Relaxed crystal structures

ScIn3S6 (Pm), relaxed in r2SCAN+rVV10:
{"group": "Pm", "cell": {"a": 6.713, "b": 3.85, "c": 9.204, "beta": 89.33}, "sites": [["S", "1a", 0, 0, 0.1], ["S", "1b", 0.4843, 0.5, 0.103], ["Sc", "1a", 0.3258, 0, 0.2404], ["In", "1b", 0.8223, 0.5, 0.2261], ["S", "1a", 0.6589, 0, 0.4008], ["S", "1b", 0.162, 0.5, 0.4036], ["In", "1a", 0.6625, 0, 0.6627], ["In", "1b", 0.1642, 0.5, 0.6646], ["S", "1a", 0.3292, 0, 0.7845], ["S", "1b", 0.828, 0.5, 0.7827]]}

ScIn3Te6 (R3), relaxed in r2SCAN+rVV10:
{"group": "R3", "cell": {"a": 7.421, "c": 19.984}, "sites": [["Sc", "3a", 0, 0, 0], ["In", "3a", 0, 0, 0.2038], ["In", "3a", 0, 0, 0.4964], ["In", "3a", 0, 0, 0.6997], ["Te", "9b", 0.0008, 0.7007, 0.0965], ["Te", "9b", 0.0093, 0.31, 0.5974]]}

Li3ScI6 (C2), relaxed in r2SCAN+rVV10:
{"group": "C2", "cell": {"a": 7.272, "b": 12.541, "c": 7.289, "beta": 109.19}, "sites": [["Li", "2a", 0, 0, 0], ["Li", "2a", 0, 0.3429, 0], ["Li", "2b", 0, 0.5143, 0.5], ["Sc", "2a", 0, 0.6711, 0], ["I", "4c", 0.2396, 0.5081, 0.2487], ["I", "4c", 0.244, 0.8337, 0.2419], ["I", "4c", 0.253, 0.1685, 0.2393]]}
